Relaxed crystal structures

Ca2Fe9Al8 (R-3m), relaxed in r2SCAN:
{"group": "R-3m", "cell": {"a": 8.772, "c": 12.701}, "sites": [["Ca", "6c", 0, 0, 0.3564], ["Al", "6c", 0, 0, 0.1202], ["Fe", "9d", 0.5, 0, 0.5], ["Al", "18f", 0.3127, 0, 0], ["Fe", "18h", 0.5011, 0.4989, 0.162]]}

Nd2Fe9Al8 (R-3m), relaxed in r2SCAN:
{"group": "R-3m", "cell": {"a": 8.803, "c": 12.741}, "sites": [["Nd", "6c", 0, 0, 0.3553], ["Al", "6c", 0, 0, 0.1144], ["Fe", "9d", 0.5, 0, 0.5], ["Al", "18f", 0.3068, 0, 0], ["Fe", "18h", 0.5015, 0.4985, 0.1612]]}
